Relaxed point defects in Sr2GeO4 (Pna21)

Each is one defect in a periodic cell, named by the atoms that it adds and removes. Nearby atoms may have rearranged, and its site needn't be the most stable one. Unless it was free, the lattice is the bulk crystal's, which may come from another functional.

One interstitial C atom (CGe16O64Sr32, charge -2), loosely relaxed in r2SCAN:
113
Lattice="0 5.8771 -9.9356 0 -5.8771 -9.9356 -14.3065 0 0" pbc="T T T"
O -11.436 0.762 -18.486
O -6.745 0.031 -17.486
O -0.066 -0.275 -17.222
Sr -8.97 1.375 -17.139
Sr -1.829 1.571 -17.149
O -3.605 -0.076 -16.329
Sr -12.542 1.153 -16.203
Sr -5.416 1.752 -16.202
O -10.14 -0.185 -15.627
Sr -7.794 -1.596 -15.069
Ge -3.786 -1.332 -15.095
Ge -10.966 -1.659 -15.017
Sr -0.644 -1.358 -14.906
O -7.736 1.88 -14.936
O -5.402 -1.959 -14.787
O -0.664 1.213 -14.833
O -12.593 -1.064 -14.693
O -5.265 0.879 -13.783
O -12.364 1.939 -13.78
O -2.869 -0.903 -13.615
O -10.121 -2.092 -13.511
Sr -10.056 1.219 -13.504
Ge -6.945 1.308 -13.427
Ge -14.028 1.572 -13.362
Sr -2.985 1.616 -13.411
O -7.965 -0.123 -13.176
O -0.397 -2.811 -12.7
O -0.448 3.047 -12.656
Sr -12.433 -1.619 -12.172
Sr -5.189 -1.388 -12.229
O -14.209 0.241 -12.226
O -7.09 2.572 -12.2
Sr -12.466 4.25 -12.176
Sr -5.36 4.53 -12.163
O -6.99 -3.249 -12.115
O -3.41 -3.067 -11.351
Sr -8.747 -1.628 -11.264
O -10.698 0.02 -11.253
Sr -8.871 4.106 -11.28
Sr -1.654 -1.229 -11.243
O -3.542 2.913 -11.247
Sr -1.737 4.671 -11.218
O -6.821 -0.383 -10.896
O -3.761 0.111 -10.862
O -11.539 -3.244 -10.596
O -11.402 2.711 -10.621
Ge -3.315 -4.277 -10.067
Ge -3.242 1.612 -10.076
Ge -10.553 -4.631 -10.041
Ge -10.496 1.275 -10.022
Sr -13.647 -4.628 -9.868
C -6.319 -1.293 -9.861
Sr -13.587 1.33 -9.939
Sr -6.511 1.657 -9.862
O -6.514 4.279 -9.918
O -13.677 4.53 -9.865
Sr -6.529 -4.025 -9.768
O -13.581 -1.223 -9.842
O -1.707 -4.901 -9.693
O -8.99 -3.913 -9.694
O -8.934 1.988 -9.653
O -1.609 1.118 -9.624
O -1.852 -2.034 -8.843
O -1.977 3.886 -8.764
O -9.108 4.931 -8.814
O -9.129 -0.85 -8.652
O -4.186 -3.808 -8.569
O -4.235 1.891 -8.599
Sr -11.313 -1.732 -8.548
Sr -4.085 -1.217 -8.534
O -11.435 0.867 -8.541
Sr -11.369 4.114 -8.506
Sr -4.269 4.576 -8.537
Ge -0.209 -1.629 -8.382
Ge -0.299 4.231 -8.37
Ge -7.448 4.52 -8.424
Ge -7.394 -1.256 -8.335
O -13.814 -3.12 -7.692
O -13.867 2.783 -7.63
O -7.132 -2.813 -7.456
O -7.177 3.088 -7.419
O -0.066 -0.321 -7.213
Sr -9.026 1.306 -7.168
Sr -1.796 1.538 -7.181
O -7.004 -0.068 -6.974
O -10.748 -2.887 -6.327
O -3.573 -0.065 -6.275
Sr -5.45 1.671 -6.254
O -10.761 2.976 -6.328
Sr -12.547 1.132 -6.243
O -2.894 3.089 -5.692
O -2.891 -2.783 -5.611
O -10.175 -0.141 -5.578
Ge -10.959 -1.662 -5.061
Sr -7.74 -1.52 -5.08
Ge -3.775 -1.328 -5.05
Sr -0.658 -1.375 -4.933
O -0.634 1.2 -4.879
O -7.836 1.824 -4.804
O -5.369 -1.969 -4.69
O -12.605 -1.113 -4.739
O -5.21 0.944 -3.836
O -12.329 1.911 -3.844
O -10.082 -2.099 -3.568
O -2.871 -0.865 -3.569
Sr -2.901 1.67 -3.579
Sr -10.032 1.251 -3.491
Ge -6.864 1.358 -3.381
Ge -13.992 1.564 -3.409
O -7.63 -0.155 -2.799
O -14.217 0.241 -2.268
O -10.692 -0.008 -1.351
O -4.157 0.121 -0.673

One interstitial C atom (CGe16O64Sr32, charge -1, atomic moments summing to 0.6 μB), loosely relaxed in r2SCAN:
113
Lattice="0 5.8771 -9.9356 0 -5.8771 -9.9356 -14.3065 0 0" pbc="T T T"
O -11.413 0.826 -18.472
O -6.618 0.041 -17.693
O -0.123 -0.293 -17.176
Sr -8.889 1.197 -17.193
Sr -1.858 1.587 -17.163
O -3.596 -0.054 -16.311
Sr -12.618 1.165 -16.227
Sr -5.394 1.742 -16.233
O -9.872 -0.317 -15.52
Ge -3.756 -1.291 -15.059
Ge -10.9 -1.69 -15.029
Sr -7.789 -1.738 -14.852
O -7.753 1.789 -14.897
O -5.37 -1.928 -14.752
Sr -0.614 -1.299 -14.849
O -0.666 1.289 -14.843
O -12.483 -0.975 -14.696
O -5.185 0.993 -13.788
O -12.392 2.062 -13.791
O -2.891 -0.819 -13.554
Sr -10.077 1.355 -13.621
O -10.05 -2.232 -13.543
Sr -2.912 1.729 -13.46
Ge -6.867 1.351 -13.416
Ge -14.035 1.631 -13.358
O -7.594 -0.16 -12.797
O -0.472 -2.781 -12.69
O -0.512 3.069 -12.643
O -7.055 -3.176 -12.32
O -14.225 0.255 -12.273
Sr -12.46 -1.608 -12.197
Sr -5.293 -1.318 -12.242
O -7.106 2.612 -12.212
Sr -5.364 4.488 -12.184
Sr -12.54 4.302 -12.105
Sr -8.884 -1.738 -11.353
O -10.686 0.07 -11.406
O -3.548 -2.989 -11.328
O -3.579 2.897 -11.279
Sr -8.898 4.131 -11.254
Sr -1.747 -1.18 -11.239
Sr -1.78 4.695 -11.223
O -11.423 -3.143 -10.592
O -4.18 0.161 -10.638
O -11.461 2.712 -10.62
Ge -3.353 -4.24 -10.087
Ge -10.524 1.271 -10.113
Ge -10.531 -4.589 -10.028
O -6.508 -1.51 -10.022
Sr -6.559 1.523 -9.96
Ge -3.366 1.64 -10.05
Sr -13.662 -4.551 -9.912
Sr -6.495 -4.174 -9.9
O -13.683 -1.266 -9.886
Sr -13.654 1.301 -9.914
O -6.504 4.07 -9.882
O -13.704 4.635 -9.852
O -8.893 -3.991 -9.805
O -1.738 -4.837 -9.73
O -1.732 1.062 -9.727
O -8.943 1.955 -9.738
O -9.067 -0.871 -9.027
O -1.976 -1.948 -8.798
O -1.998 3.897 -8.806
O -9.085 4.9 -8.815
O -4.237 -3.802 -8.598
O -11.415 0.809 -8.618
O -4.29 2.03 -8.559
Sr -11.401 4.159 -8.555
Sr -11.306 -1.693 -8.521
Ge -7.461 -1.359 -8.509
Sr -4.284 -1.267 -8.511
Sr -4.288 4.629 -8.535
Ge -0.297 -1.61 -8.397
Ge -0.332 4.259 -8.38
Ge -7.43 4.462 -8.412
O -13.903 -3.101 -7.707
O -13.896 2.776 -7.719
O -6.964 -2.804 -7.63
O -6.798 0.051 -7.623
O -0.069 -0.282 -7.263
O -7.273 3.134 -7.264
Sr -9.061 1.308 -7.227
Sr -1.84 1.573 -7.21
O -9.558 -2.425 -6.837
O -10.815 2.997 -6.401
O -3.609 -0.055 -6.337
Sr -5.455 1.692 -6.288
C -10.63 -2.981 -6.185
Sr -12.588 1.201 -6.247
O -3.033 -2.788 -5.67
O -10.356 -0.006 -5.623
O -2.833 3.143 -5.633
Sr -7.886 -1.555 -5.138
Ge -3.856 -1.298 -5.097
Ge -11.143 -1.528 -5.001
Sr -0.705 -1.32 -4.958
O -0.676 1.231 -4.888
O -7.796 1.543 -4.92
O -5.496 -1.86 -4.794
O -12.723 -0.86 -4.531
O -5.179 0.946 -3.85
O -12.384 2.033 -3.811
O -2.929 -0.903 -3.611
Sr -2.906 1.695 -3.557
O -10.121 -1.833 -3.51
Sr -10.11 1.135 -3.466
Ge -6.85 1.291 -3.422
Ge -14.039 1.598 -3.415
O -7.57 -0.141 -2.652
O -14.298 0.31 -2.244
O -10.777 0.003 -1.28
O -4.221 0.17 -0.708

One interstitial C atom (CGe16O64Sr32, charge +1, atomic moments summing to 0.7 μB), loosely relaxed in r2SCAN:
113
Lattice="0 5.8771 -9.9356 0 -5.8771 -9.9356 -14.3065 0 0" pbc="T T T"
O -11.428 0.766 -18.56
O -6.621 0.058 -17.735
O -0.085 -0.215 -17.182
Sr -8.868 1.221 -17.237
O -3.597 -0.039 -16.305
Sr -12.54 1.222 -16.329
Sr -5.396 1.699 -16.254
O -9.963 -0.247 -15.598
Ge -10.918 -1.655 -15.042
Ge -3.755 -1.26 -15.032
Sr -7.766 -1.701 -14.881
Sr -0.613 -1.267 -14.88
O -0.639 1.354 -14.859
O -7.708 1.654 -14.929
O -5.347 -1.96 -14.706
O -12.481 -0.901 -14.688
O -5.182 0.855 -13.794
O -12.465 2.392 -13.824
O -2.85 -0.769 -13.556
O -10.061 -2.138 -13.541
Sr -9.927 1.121 -13.506
Sr -3.006 1.788 -13.463
Ge -6.835 1.3 -13.418
Ge -14.131 1.725 -13.343
O -7.652 -0.16 -12.759
O -0.417 -2.711 -12.739
O -0.604 3.077 -12.544
O -7.05 -3.216 -12.329
O -14.049 0.34 -12.284
Sr -12.445 -1.62 -12.203
Sr -5.305 -1.338 -12.212
O -7.056 2.592 -12.247
Sr -5.365 4.509 -12.141
Sr -12.595 4.431 -11.936
O -3.521 -2.962 -11.336
Sr -8.876 -1.787 -11.279
Sr -1.728 -1.15 -11.279
O -10.679 0.028 -11.343
O -3.604 2.925 -11.26
Sr -8.878 4.078 -11.3
Sr -1.822 4.747 -11.208
O -11.399 2.738 -10.684
O -11.403 -3.164 -10.629
O -4.23 0.194 -10.634
Ge -10.514 -4.625 -10.091
Ge -3.367 -4.197 -10.071
Ge -10.52 1.285 -10.103
Ge -3.371 1.653 -10.056
Sr -6.495 -4.235 -9.956
O -6.536 -1.632 -9.958
Sr -6.521 1.551 -9.957
Sr -13.692 -4.507 -9.887
O -13.676 -1.214 -9.925
Sr -13.675 1.354 -9.918
O -6.518 4.08 -9.91
O -8.894 -4.002 -9.794
O -1.744 1.051 -9.752
O -13.684 4.646 -9.816
O -1.774 -4.836 -9.682
O -8.913 1.905 -9.738
O -9.096 4.891 -8.851
O -1.958 -1.953 -8.82
O -9.104 -0.947 -8.835
O -1.975 3.916 -8.78
O -4.281 -3.741 -8.601
Sr -11.373 -1.691 -8.576
O -11.435 0.873 -8.614
Sr -4.245 -1.216 -8.516
O -4.256 2.057 -8.546
Sr -11.368 4.113 -8.514
Sr -4.27 4.65 -8.531
Ge -0.285 -1.58 -8.44
Ge -7.441 -1.355 -8.446
Ge -7.439 4.473 -8.439
Ge -0.32 4.306 -8.347
O -13.841 -3.058 -7.768
O -6.725 0.085 -7.664
O -13.883 2.836 -7.65
O -7.141 -2.732 -7.391
O -0.084 -0.251 -7.296
O -7.276 3.161 -7.273
Sr -1.864 -4.262 -7.224
Sr -9.033 1.297 -7.245
Sr -1.861 1.647 -7.234
O -10.429 -2.983 -6.615
O -3.619 -0.047 -6.301
Sr -12.622 1.187 -6.287
Sr -5.433 1.749 -6.318
O -10.798 2.949 -6.332
O -3.029 -2.733 -5.691
O -10.434 -0.211 -5.709
O -2.837 3.176 -5.633
Ge -10.709 -1.901 -5.257
Sr -7.682 -1.627 -5.077
Ge -3.914 -1.285 -5.067
Sr -0.993 -1.257 -5.132
O -0.72 1.22 -4.881
O -7.859 1.575 -4.942
C -12.511 -2.275 -4.772
O -5.44 -2.042 -4.667
O -13.118 -1.222 -4.342
O -5.239 0.862 -3.943
O -12.401 1.886 -3.873
O -9.746 -2.232 -3.788
O -2.979 -0.876 -3.59
Sr -10.103 1.191 -3.588
Sr -2.982 1.714 -3.576
Ge -6.884 1.273 -3.467
Ge -14.081 1.614 -3.418
O -7.604 -0.177 -2.733
O -0.019 0.388 -2.18
O -10.683 0.017 -1.421
O -4.252 0.224 -0.705

One interstitial C atom (CGe16O64Sr32, charge +3, atomic moments summing to 0.8 μB), loosely relaxed in r2SCAN:
113
Lattice="0 5.8771 -9.9356 0 -5.8771 -9.9356 -14.3065 0 0" pbc="T T T"
O -6.691 0.207 -17.789
O -0.166 -0.271 -17.209
Sr -8.935 1.219 -17.213
O -3.616 -0.005 -16.278
Sr -12.651 1.036 -16.32
Sr -5.407 1.732 -16.249
O -10.207 -0.134 -15.634
Ge -10.991 -1.64 -15.041
Ge -3.813 -1.243 -15.024
Sr -0.708 -1.34 -14.917
O -0.548 1.292 -14.892
O -7.779 1.468 -14.896
Sr -7.766 -1.603 -14.849
O -12.616 -1.031 -14.732
O -5.4 -1.915 -14.647
O -5.176 0.868 -13.783
O -12.284 2.069 -13.799
O -2.863 -0.812 -13.561
O -10.023 3.563 -13.572
O -10.078 -1.983 -13.538
Sr -2.947 1.748 -13.513
Ge -6.833 1.255 -13.391
Ge -14.015 1.665 -13.387
Sr -9.952 0.951 -13.344
O -0.464 -2.769 -12.66
O -0.376 3.152 -12.69
O -7.614 -0.148 -12.599
O -7.111 2.683 -12.388
O -7.075 -3.21 -12.261
Sr -12.527 -1.624 -12.263
O -14.141 0.339 -12.254
Sr -5.307 -1.36 -12.184
Sr -12.538 4.39 -11.99
O -3.558 -2.957 -11.309
Sr -8.893 -1.866 -11.295
Sr -1.755 -1.166 -11.276
O -3.546 2.899 -11.335
Sr -1.801 4.735 -11.257
Sr -8.898 4.055 -11.219
O -10.753 -0.125 -11.115
O -11.451 -3.228 -10.753
O -4.286 0.21 -10.631
O -11.407 2.695 -10.583
Ge -10.538 -4.622 -10.089
Ge -3.375 1.661 -10.078
Sr -13.764 -4.513 -9.978
Sr -6.518 -4.27 -9.992
Ge -3.401 -4.19 -10.045
Ge -10.558 1.241 -9.992
Sr -6.469 1.585 -10.034
O -6.752 -1.638 -9.887
O -13.781 -1.203 -9.924
Sr -13.734 1.346 -9.929
O -6.554 4.132 -9.947
O -13.689 4.698 -9.869
O -8.885 1.728 -9.755
O -1.814 -4.878 -9.696
O -8.95 -3.935 -9.725
O -1.792 0.964 -9.719
Sr -11.663 -1.73 -8.879
O -1.973 3.843 -8.872
O -1.958 -2.064 -8.82
O -9.114 4.803 -8.753
O -11.426 -5.031 -8.588
O -4.323 -3.684 -8.588
O -4.269 2.101 -8.59
Sr -4.119 -1.153 -8.509
O -11.419 0.79 -8.488
Sr -11.441 4.166 -8.495
Sr -4.23 4.645 -8.519
Ge -0.335 -1.593 -8.39
Ge -0.34 4.285 -8.42
Ge -7.396 4.556 -8.443
Ge -7.277 -1.293 -8.267
O -9.179 -0.989 -8.223
O -13.755 -3.036 -7.782
O -6.675 0.263 -7.768
O -13.857 2.826 -7.752
Sr -1.851 -4.246 -7.217
O -7.218 -2.619 -7.156
O -0.115 -0.276 -7.248
Sr -8.869 1.646 -7.234
Sr -1.868 1.625 -7.229
O -7.102 3.32 -7.225
C -9.631 -1.313 -7.024
O -10.21 -2.433 -6.897
O -3.621 -0.014 -6.331
Sr -12.671 1.244 -6.319
Sr -5.359 1.803 -6.269
O -10.773 2.954 -6.305
O -9.513 -0.484 -6.064
O -2.959 3.171 -5.688
O -2.765 -2.658 -5.63
Ge -3.756 -1.267 -5.085
Sr -0.645 -1.21 -4.883
O -0.653 1.333 -4.944
O -7.927 1.736 -4.888
Ge -11.398 -2.349 -4.766
O -5.311 -2.02 -4.728
Sr -7.73 -1.835 -4.717
O -12.348 -0.852 -4.588
O -5.28 0.91 -3.887
O -12.377 2.029 -3.881
O -2.889 -0.772 -3.589
Sr -10.192 1.08 -3.621
Sr -2.985 1.752 -3.56
Ge -6.936 1.318 -3.459
Ge -14.043 1.652 -3.448
O -7.684 -0.152 -2.755
Sr -5.308 -1.315 -2.254
O -14.275 0.293 -2.35
O -10.653 -0.022 -1.375
O -4.302 0.236 -0.669

One interstitial Co atom (CoGe16O64Sr32, charge +4, atomic moments summing to 2.8 μB), loosely relaxed in r2SCAN:
113
Lattice="0 5.8771 -9.9356 0 -5.8771 -9.9356 -14.3065 0 0" pbc="T T T"
O -6.688 0.166 -17.745
Sr -9.022 1.347 -17.195
O -14.135 -0.546 -17.118
Sr -1.672 0.965 -17.107
O -3.717 -0.137 -16.329
Sr -12.522 1.146 -16.234
Sr -5.503 1.698 -16.207
O -10.064 -0.231 -15.656
Ge -3.841 -1.409 -15.113
Ge -10.931 -1.679 -15.044
Sr -7.839 -1.584 -14.949
O -7.81 1.615 -14.891
Sr -0.504 -1.447 -14.804
O -0.745 1.111 -14.833
O -5.462 -1.984 -14.726
O -12.479 -0.964 -14.601
O -5.229 0.902 -13.841
O -12.429 2.029 -13.845
O -9.975 -2.138 -13.589
O -2.89 -1.097 -13.62
Sr -10.15 1.19 -13.523
Ge -6.887 1.308 -13.401
Ge -14.067 1.571 -13.409
Sr -2.994 1.583 -13.397
O -0.536 3.02 -12.695
O -7.586 -0.146 -12.643
O -0.44 -2.864 -12.549
O -6.831 -3.331 -12.34
Sr -5.339 -1.323 -12.307
O -14.221 0.213 -12.288
O -7.097 2.674 -12.306
Sr -12.434 -1.605 -12.179
Sr -12.445 4.236 -12.211
Sr -5.391 4.461 -11.988
Sr -8.895 -1.765 -11.323
O -10.69 0.014 -11.325
O -3.519 3.095 -11.251
Sr -8.962 4.105 -11.302
Sr -1.683 -1.116 -11.246
Sr -1.654 4.72 -11.208
O -3.591 -2.796 -11.086
O -4.034 0.344 -11.016
O -11.456 -3.164 -10.65
O -11.415 2.704 -10.654
O -4.391 -5.444 -10.286
Ge -3.283 1.739 -10.162
Ge -10.532 -4.602 -10.103
Ge -10.519 1.261 -10.077
Sr -6.666 1.628 -10.068
Sr -13.618 -4.531 -10.026
Sr -6.627 -4.251 -9.992
O -6.562 -1.704 -9.952
Sr -13.591 1.318 -10.031
Ge -3.318 -4.077 -9.919
O -6.537 4.125 -9.898
O -13.694 4.604 -9.926
O -8.956 -3.88 -9.77
O -13.791 -1.31 -9.819
O -1.686 1.124 -9.777
O -1.71 -4.718 -9.742
O -8.952 1.984 -9.717
O -9.1 -0.877 -8.898
Sr -4.558 -0.785 -8.943
O -9.12 5.02 -8.923
O -4.287 1.874 -8.682
O -1.959 4.036 -8.707
O -11.437 -5.028 -8.614
Sr -11.288 -1.733 -8.57
O -2.095 -1.56 -8.58
O -11.429 0.785 -8.606
Sr -11.363 4.173 -8.538
Sr -4.312 4.522 -8.524
Ge -7.492 4.582 -8.455
Ge -7.485 -1.344 -8.437
Ge -0.22 4.141 -8.425
Ge -0.242 -1.642 -8.275
O -3.837 -3.433 -8.22
O -13.881 2.592 -7.857
O -6.654 0.138 -7.84
O -14.132 -3.252 -7.718
O -7.255 -2.658 -7.297
Sr -1.784 1.532 -7.258
O -7.304 3.263 -7.307
Co -2.942 -2.19 -7.163
Sr -9.014 1.331 -7.25
O -0.088 -0.385 -7.088
O -3.505 -0.532 -6.453
Sr -5.511 1.883 -6.462
O -10.809 -2.9 -6.382
O -10.785 2.955 -6.361
Sr -12.538 1.157 -6.324
O -3.113 2.955 -5.802
O -2.965 -3 -5.711
O -10.005 -0.244 -5.68
Ge -10.952 -1.661 -5.122
O -7.696 1.628 -5.019
Sr -7.844 -1.71 -4.947
O -0.675 1.418 -4.913
Sr -0.617 -1.205 -4.751
Ge -4.181 -0.753 -4.762
O -12.518 -0.949 -4.733
O -5.378 -2 -4.631
O -5.063 0.78 -4.187
O -12.352 2.062 -3.886
O -10.052 -2.144 -3.64
O -2.878 -0.665 -3.592
Sr -10.101 1.202 -3.609
Ge -6.785 1.241 -3.569
Sr -2.787 1.987 -3.459
Ge -13.982 1.613 -3.439
O -7.462 -0.204 -2.808
O -14.227 0.19 -2.433
O -10.69 0.045 -1.432
